Relaxed crystal structures

Bi2AsS2 (C2/m), relaxed in r2SCAN+rVV10:
{"group": "C2/m", "cell": {"a": 10.851, "b": 4.06, "c": 12.713, "beta": 112.92}, "sites": [["Bi", "4i", 0.0873, 0, 0.3975], ["Bi", "4i", 0.2735, 0, 0.8334], ["As", "4i", 0.1152, 0, 0.0087], ["S", "4i", 0.3318, 0, 0.4211], ["S", "4i", 0.4734, 0, 0.7633]]}

BiS2 (C2/m), relaxed in r2SCAN+rVV10:
{"group": "C2/m", "cell": {"a": 10.492, "b": 4.026, "c": 8.997, "beta": 129.25}, "sites": [["Bi", "4i", 0.5347, 0, 0.3177], ["S", "4i", 0.8123, 0, 0.3885], ["S", "4i", 0.9241, 0, 0.036]]}

As2S3 (C2), relaxed in r2SCAN+rVV10:
{"group": "C2", "cell": {"a": 11.54, "b": 4.259, "c": 11.478, "beta": 122.01}, "sites": [["As", "4c", 0.183, 0.862, 0.8557], ["As", "4c", 0.1883, 0.8568, 0.579], ["S", "4c", 0.116, 0.5078, 0.9559], ["S", "4c", 0.1133, 0.5057, 0.4021], ["S", "4c", 0.2895, 0.556, 0.7721]]}

Bi2S3 (P-3m1), relaxed in r2SCAN+rVV10:
{"group": "P-3m1", "cell": {"a": 4.021, "c": 9.473}, "sites": [["Bi", "2d", "1/3", "2/3", 0.1968], ["S", "1a", 0, 0, 0], ["S", "2d", "1/3", "2/3", 0.6528]]}

As2S (Cmcm), relaxed in r2SCAN+rVV10:
{"group": "Cmcm", "cell": {"a": 3.65, "b": 8.928, "c": 9.364}, "sites": [["As", "8f", 0, 0.1879, 0.0696], ["S", "4c", 0, 0.3567, 0.25]]}

Bi2S3 (P63mc), relaxed in r2SCAN+rVV10:
{"group": "P6_3mc", "cell": {"a": 4.019, "c": 18.741}, "sites": [["Bi", "2b", "1/3", "2/3", 0.151], ["Bi", "2a", 0, 0, 0.35], ["S", "2a", 0, 0, 0.0747], ["S", "2b", "1/3", "2/3", 0.7505], ["S", "2b", "1/3", "2/3", 0.4262]]}

Bi2S3 (P-3m1), relaxed in optB88-vdW:
{"group": "P-3m1", "cell": {"a": 4.053, "c": 9.527}, "sites": [["Bi", "2d", "1/3", "2/3", 0.1972], ["S", "1a", 0, 0, 0], ["S", "2d", "1/3", "2/3", 0.651]]}
